Relaxed structures from a DFT study of BCl3 adsorbed on W(110), with half a layer of O in threefold hollows (2×1)

They can include metastable forms and reference structures, such as a clean host or a free molecule. Learned potentials proposed many of the starting structures, and made any amorphous part.

A slab (BCl3O8W64), relaxed in r2SCAN+rVV10 with the first 32 atoms held:
76
Lattice="10.9511 0 0 -3.6504 10.3248 0 0 0 29" pbc="T T F"
W 0.913 1.291 5
W 3.65 1.291 5
W 6.388 1.291 5
W 9.126 1.291 5
W 0 3.872 5
W 2.738 3.872 5
W 5.476 3.872 5
W 8.213 3.872 5
W -0.913 6.453 5
W 1.825 6.453 5
W 4.563 6.453 5
W 7.301 6.453 5
W -1.825 9.034 5
W 0.913 9.034 5
W 3.65 9.034 5
W 6.388 9.034 5
W 0 0 7.235
W 2.738 0 7.235
W 5.476 0 7.235
W 8.213 0 7.235
W -0.913 2.581 7.235
W 1.825 2.581 7.235
W 4.563 2.581 7.235
W 7.301 2.581 7.235
W -1.825 5.162 7.235
W 0.913 5.162 7.235
W 3.65 5.162 7.235
W 6.388 5.162 7.235
W -2.738 7.744 7.235
W 0 7.744 7.235
W 2.738 7.744 7.235
W 5.476 7.744 7.235
W 2.724 3.876 9.449
W 1.807 6.465 9.439
W 0.908 1.297 9.498
W 3.632 1.301 9.455
W 6.377 1.301 9.498
W 9.112 1.302 9.459
W -0.018 3.883 9.499
W 5.465 3.877 9.491
W 8.189 3.889 9.473
W -0.925 6.465 9.51
W 4.566 6.46 9.496
W 7.286 6.464 9.488
W -1.833 9.043 9.508
W 3.64 9.048 9.49
W 6.377 9.046 9.46
W 0.898 9.051 9.462
W 3.523 5.262 11.606
W 2.649 7.819 11.643
W 5.372 0.101 11.663
W 10.86 0.059 11.673
W 1.842 2.535 11.711
W 7.301 2.57 11.711
W 4.471 2.67 11.654
W 9.938 2.671 11.664
W 0.952 5.128 11.688
W 9.052 5.193 11.706
W 0.015 7.716 11.697
W 5.449 7.753 11.688
W 8.089 7.844 11.71
W -0.893 10.293 11.712
W 4.584 10.313 11.712
W 6.366 5.163 11.763
O 6.823 0.916 12.845
O -0.379 6.063 12.848
O 4.061 8.675 12.849
O 1.324 0.899 12.856
O 0.44 3.474 12.85
O 5.904 3.46 12.886
O -1.357 8.667 12.87
O 4.928 6.032 13.14
Cl 7.883 5.944 13.721
B 4.714 6.023 14.495
Cl 3.746 4.748 15.195
Cl 5.342 7.299 15.497

A slab (BCl3O8W64), relaxed in r2SCAN+rVV10 with the first 32 atoms held:
76
Lattice="10.9511 0 0 -3.6504 10.3248 0 0 0 29" pbc="T T F"
W 0.913 1.291 5
W 3.65 1.291 5
W 6.388 1.291 5
W 9.126 1.291 5
W 0 3.872 5
W 2.738 3.872 5
W 5.476 3.872 5
W 8.213 3.872 5
W -0.913 6.453 5
W 1.825 6.453 5
W 4.563 6.453 5
W 7.301 6.453 5
W -1.825 9.034 5
W 0.913 9.034 5
W 3.65 9.034 5
W 6.388 9.034 5
W 0 0 7.235
W 2.738 0 7.235
W 5.476 0 7.235
W 8.213 0 7.235
W -0.913 2.581 7.235
W 1.825 2.581 7.235
W 4.563 2.581 7.235
W 7.301 2.581 7.235
W -1.825 5.162 7.235
W 0.913 5.162 7.235
W 3.65 5.162 7.235
W 6.388 5.162 7.235
W -2.738 7.744 7.235
W 0 7.744 7.235
W 2.738 7.744 7.235
W 5.476 7.744 7.235
W 0.903 1.3 9.5
W 3.633 1.302 9.461
W 6.379 1.301 9.499
W 9.108 1.302 9.461
W -0.009 3.882 9.5
W 2.72 3.883 9.461
W 5.465 3.881 9.502
W 8.195 3.883 9.461
W -0.922 6.462 9.499
W 1.807 6.464 9.461
W 4.553 6.463 9.498
W 7.283 6.465 9.46
W -1.834 9.044 9.499
W 0.895 9.045 9.46
W 3.641 9.044 9.499
W 6.37 9.047 9.461
W 5.376 0.08 11.659
W 10.852 0.084 11.665
W 1.838 2.556 11.717
W 7.316 2.557 11.715
W 4.457 2.659 11.667
W 9.938 2.665 11.664
W 0.929 5.138 11.718
W 6.406 5.142 11.714
W 3.552 5.245 11.662
W 9.028 5.247 11.664
W 0.017 7.718 11.717
W 5.492 7.722 11.715
W 2.64 7.826 11.664
W 8.115 7.827 11.663
W -0.898 10.298 11.713
W 4.579 10.302 11.717
O 1.339 0.908 12.857
O 6.807 0.905 12.852
O 0.421 3.488 12.856
O 5.904 3.499 12.858
O -0.491 6.071 12.856
O 4.987 6.077 12.85
O -1.403 8.652 12.855
O 4.072 8.652 12.856
Cl 4.265 1.832 15.109
B 5.439 3.075 15.514
Cl 7.107 2.645 15.758
Cl 4.892 4.7 15.783

A slab (BCl3O8W64), relaxed in r2SCAN+rVV10 with the first 32 atoms held:
76
Lattice="10.9511 0 0 -3.6504 10.3248 0 0 0 29" pbc="T T F"
W 0.913 1.291 5
W 3.65 1.291 5
W 6.388 1.291 5
W 9.126 1.291 5
W 0 3.872 5
W 2.738 3.872 5
W 5.476 3.872 5
W 8.213 3.872 5
W -0.913 6.453 5
W 1.825 6.453 5
W 4.563 6.453 5
W 7.301 6.453 5
W -1.825 9.034 5
W 0.913 9.034 5
W 3.65 9.034 5
W 6.388 9.034 5
W 0 0 7.235
W 2.738 0 7.235
W 5.476 0 7.235
W 8.213 0 7.235
W -0.913 2.581 7.235
W 1.825 2.581 7.235
W 4.563 2.581 7.235
W 7.301 2.581 7.235
W -1.825 5.162 7.235
W 0.913 5.162 7.235
W 3.65 5.162 7.235
W 6.388 5.162 7.235
W -2.738 7.744 7.235
W 0 7.744 7.235
W 2.738 7.744 7.235
W 5.476 7.744 7.235
W 2.72 3.882 9.44
W 0.906 1.298 9.496
W 3.635 1.303 9.456
W 6.381 1.304 9.504
W 9.108 1.307 9.463
W -0.014 3.886 9.5
W 5.467 3.873 9.488
W 8.19 3.883 9.474
W -0.928 6.465 9.517
W 1.812 6.463 9.454
W 4.56 6.459 9.492
W 7.291 6.464 9.488
W -1.831 9.049 9.499
W 0.894 9.05 9.46
W 3.639 9.047 9.496
W 6.373 9.044 9.458
W 4.43 2.683 11.615
W 3.574 5.242 11.648
W 5.376 0.084 11.663
W 10.852 0.056 11.665
W 1.847 2.541 11.704
W 7.312 2.565 11.727
W 9.926 2.688 11.67
W 0.952 5.135 11.694
W 6.374 5.175 11.742
W 9.067 5.188 11.717
W 0.015 7.712 11.707
W 5.444 7.749 11.697
W 2.622 7.834 11.653
W 8.084 7.86 11.698
W -0.902 10.286 11.711
W 4.574 10.318 11.718
O 1.317 0.901 12.848
O 0.448 3.469 12.849
O 4.059 8.673 12.849
O 6.799 0.905 12.861
O -0.386 6.063 12.864
O 4.952 6.108 12.864
O -1.353 8.672 12.872
O 5.924 3.367 13.143
Cl 7.828 6.089 13.666
B 5.845 3.281 14.506
Cl 4.274 3.398 15.262
Cl 7.287 3.065 15.458

A slab (BCl3O8W64), relaxed in rev-vdW-DF2 with the first 32 atoms held:
76
Lattice="10.9873 0 0 -3.6624 10.3589 0 0 0 29.0957" pbc="T T F"
W 0.916 1.295 5.017
W 3.662 1.295 5.017
W 6.409 1.295 5.017
W 9.156 1.295 5.017
W 0 3.885 5.017
W 2.747 3.885 5.017
W 5.494 3.885 5.017
W 8.24 3.885 5.017
W -0.916 6.474 5.017
W 1.831 6.474 5.017
W 4.578 6.474 5.017
W 7.325 6.474 5.017
W -1.831 9.064 5.017
W 0.916 9.064 5.017
W 3.662 9.064 5.017
W 6.409 9.064 5.017
W 0 0 7.259
W 2.747 0 7.259
W 5.494 0 7.259
W 8.24 0 7.259
W -0.916 2.59 7.259
W 1.831 2.59 7.259
W 4.578 2.59 7.259
W 7.325 2.59 7.259
W -1.831 5.179 7.259
W 0.916 5.179 7.259
W 3.662 5.179 7.259
W 6.409 5.179 7.259
W -2.747 7.77 7.259
W 0 7.77 7.259
W 2.747 7.77 7.259
W 5.494 7.77 7.259
W 0.905 1.304 9.528
W 3.65 1.317 9.472
W 6.404 1.301 9.525
W 9.154 1.296 9.5
W -0.014 3.898 9.526
W 2.73 3.914 9.467
W 5.488 3.892 9.518
W 8.229 3.889 9.488
W -0.935 6.496 9.543
W 1.8 6.499 9.488
W 4.565 6.484 9.518
W 7.307 6.481 9.488
W 0.89 9.08 9.489
W 3.652 9.072 9.526
W 6.403 9.08 9.512
W -1.847 9.077 9.558
W 2.766 0.024 11.719
W 5.386 0.098 11.698
W 1.858 2.611 11.701
W 7.353 2.557 11.749
W 9.988 2.648 11.707
W 4.491 2.689 11.678
W 6.399 5.125 11.721
W 0.918 5.184 11.737
W 9.054 5.224 11.7
W 3.545 5.269 11.686
W 5.46 7.717 11.732
W 8.051 7.732 11.739
W 2.605 7.87 11.702
W 4.578 10.32 11.748
W 10.86 0.039 11.809
W -0.013 7.761 11.774
O 6.84 0.902 12.901
O 1.507 1.056 12.883
O 0.442 3.523 12.876
O 5.923 3.485 12.892
O -0.469 6.086 12.905
O 4.993 6.064 12.889
O 4.077 8.658 12.9
O -1.415 8.775 13.081
Cl 8.055 6.947 14.308
B -2.091 8.687 14.363
Cl 7.269 9.803 14.354
Cl -1.095 8.992 15.801

A slab (BCl3O8W64), relaxed in vdW-DF2 with the first 32 atoms held:
76
Lattice="11.2424 0 0 -3.7475 10.5994 0 0 0 29.7714" pbc="T T F"
W 0.937 1.325 5.133
W 3.747 1.325 5.133
W 6.558 1.325 5.133
W 9.369 1.325 5.133
W 0 3.975 5.133
W 2.811 3.975 5.133
W 5.622 3.975 5.133
W 8.431 3.975 5.133
W -0.937 6.625 5.133
W 1.873 6.625 5.133
W 4.684 6.625 5.133
W 7.495 6.625 5.133
W -1.874 9.274 5.133
W 0.937 9.274 5.133
W 3.747 9.274 5.133
W 6.558 9.274 5.133
W 0 0 7.428
W 2.811 0 7.428
W 5.622 0 7.428
W 8.431 0 7.428
W -0.937 2.65 7.428
W 1.873 2.65 7.428
W 4.684 2.65 7.428
W 7.495 2.65 7.428
W -1.874 5.299 7.428
W 0.937 5.299 7.428
W 3.747 5.299 7.428
W 6.558 5.299 7.428
W -2.811 7.95 7.428
W 0 7.95 7.428
W 2.811 7.95 7.428
W 5.622 7.95 7.428
W 3.735 1.338 9.704
W 6.558 1.329 9.749
W 9.365 1.335 9.742
W 2.791 3.993 9.705
W 5.614 3.985 9.75
W 8.415 3.983 9.712
W 1.85 6.645 9.704
W 4.677 6.632 9.749
W 7.481 6.634 9.72
W 0.918 9.279 9.696
W 3.74 9.277 9.739
W 6.537 9.289 9.713
W 0.917 1.338 9.763
W -0.011 3.989 9.759
W -0.943 6.636 9.759
W -1.891 9.286 9.757
W 2.85 0.001 11.944
W 11.198 0.007 12.041
W 5.51 0.091 11.964
W 1.905 2.633 12.005
W 7.49 2.634 12.014
W 4.57 2.763 11.968
W 10.155 2.773 12.009
W 0.966 5.283 12.018
W 6.59 5.266 12.037
W 9.262 5.346 11.984
W 3.631 5.398 11.967
W 0.019 7.929 12.038
W 5.645 7.909 12.023
W 2.681 8.064 11.959
W 8.274 8.066 11.956
W 4.685 10.581 12.027
O 1.525 0.933 13.177
O 6.952 0.938 13.17
O 0.502 3.609 13.175
O 6.044 3.581 13.187
O -0.506 6.208 13.18
O 5.107 6.215 13.176
O 4.182 8.831 13.178
O -1.422 8.672 13.543
Cl 9.967 0.823 14.121
B -1.395 8.72 14.908
Cl -2.889 8.435 15.818
Cl 0.114 9.087 15.764

A slab (BCl3O8W64), relaxed in rev-vdW-DF2 with the first 32 atoms held:
76
Lattice="10.9873 0 0 -3.6624 10.3589 0 0 0 29.0957" pbc="T T F"
W 0.916 1.295 5.017
W 3.662 1.295 5.017
W 6.409 1.295 5.017
W 9.156 1.295 5.017
W 0 3.885 5.017
W 2.747 3.885 5.017
W 5.494 3.885 5.017
W 8.24 3.885 5.017
W -0.916 6.474 5.017
W 1.831 6.474 5.017
W 4.578 6.474 5.017
W 7.325 6.474 5.017
W -1.831 9.064 5.017
W 0.916 9.064 5.017
W 3.662 9.064 5.017
W 6.409 9.064 5.017
W 0 0 7.259
W 2.747 0 7.259
W 5.494 0 7.259
W 8.24 0 7.259
W -0.916 2.59 7.259
W 1.831 2.59 7.259
W 4.578 2.59 7.259
W 7.325 2.59 7.259
W -1.831 5.179 7.259
W 0.916 5.179 7.259
W 3.662 5.179 7.259
W 6.409 5.179 7.259
W -2.747 7.77 7.259
W 0 7.77 7.259
W 2.747 7.77 7.259
W 5.494 7.77 7.259
W 0.908 1.302 9.526
W 3.646 1.309 9.484
W 6.4 1.308 9.534
W 9.137 1.314 9.494
W -0.017 3.9 9.53
W 2.728 3.896 9.468
W 5.485 3.887 9.516
W 8.216 3.896 9.501
W -0.932 6.487 9.545
W 1.816 6.486 9.483
W 4.573 6.48 9.519
W 7.316 6.487 9.518
W -1.839 9.079 9.527
W 0.896 9.081 9.488
W 3.65 9.078 9.525
W 6.393 9.076 9.486
W 5.387 0.09 11.699
W 10.883 0.063 11.703
W 1.848 2.554 11.736
W 4.441 2.696 11.656
W 9.954 2.705 11.71
W 0.952 5.156 11.726
W 9.096 5.209 11.749
W 3.581 5.265 11.683
W 0.008 7.742 11.738
W 5.457 7.779 11.726
W 2.625 7.867 11.691
W 8.107 7.898 11.738
W -0.912 10.325 11.743
W 4.582 10.357 11.75
W 7.328 2.578 11.763
W 6.388 5.196 11.766
O 1.324 0.908 12.893
O 6.823 0.911 12.907
O 0.454 3.484 12.895
O -0.385 6.087 12.906
O 4.97 6.128 12.905
O -1.353 8.707 12.918
O 4.074 8.705 12.893
O 5.932 3.368 13.193
Cl 7.855 6.117 13.7
B 5.855 3.297 14.565
Cl 4.275 3.382 15.323
Cl 7.309 3.135 15.524

A slab (BCl3O8W64), relaxed in vdW-DF2 with the first 32 atoms held:
76
Lattice="11.2424 0 0 -3.7475 10.5994 0 0 0 29.7714" pbc="T T F"
W 0.937 1.325 5.133
W 3.747 1.325 5.133
W 6.558 1.325 5.133
W 9.369 1.325 5.133
W 0 3.975 5.133
W 2.811 3.975 5.133
W 5.622 3.975 5.133
W 8.431 3.975 5.133
W -0.937 6.625 5.133
W 1.873 6.625 5.133
W 4.684 6.625 5.133
W 7.495 6.625 5.133
W -1.874 9.274 5.133
W 0.937 9.274 5.133
W 3.747 9.274 5.133
W 6.558 9.274 5.133
W 0 0 7.428
W 2.811 0 7.428
W 5.622 0 7.428
W 8.431 0 7.428
W -0.937 2.65 7.428
W 1.873 2.65 7.428
W 4.684 2.65 7.428
W 7.495 2.65 7.428
W -1.874 5.299 7.428
W 0.937 5.299 7.428
W 3.747 5.299 7.428
W 6.558 5.299 7.428
W -2.811 7.95 7.428
W 0 7.95 7.428
W 2.811 7.95 7.428
W 5.622 7.95 7.428
W 3.73 1.337 9.706
W 9.348 1.35 9.724
W 2.793 3.982 9.689
W 5.616 3.974 9.746
W 8.41 3.98 9.719
W 1.863 6.634 9.708
W 4.675 6.634 9.732
W 7.489 6.632 9.749
W 0.916 9.29 9.707
W 3.738 9.29 9.747
W 6.541 9.287 9.701
W 0.932 1.332 9.751
W 6.548 1.34 9.764
W -0.014 3.993 9.755
W -0.949 6.634 9.773
W -1.882 9.286 9.756
W 4.532 2.753 11.948
W 5.506 0.065 11.967
W 11.14 0.057 11.979
W 1.908 2.602 12.014
W 10.152 2.787 11.983
W 1.004 5.268 12.003
W 6.576 5.336 11.966
W 9.3 5.31 12.038
W 3.685 5.364 11.954
W 0.033 7.91 12.017
W 2.679 8.046 11.96
W 5.616 7.972 11.991
W 8.296 8.117 12.01
W -0.907 10.558 12.027
W 4.712 10.588 12.022
W 7.47 2.629 12.075
O 5.115 6.258 13.142
O 1.346 0.918 13.173
O 6.988 0.879 13.181
O 0.469 3.551 13.165
O -0.383 6.224 13.18
O -1.369 8.9 13.203
O 4.183 8.889 13.163
O 5.947 3.211 13.612
Cl 8.057 6.174 14.089
B 5.886 3.138 14.966
Cl 4.295 3.094 15.765
Cl 7.364 3.108 15.945
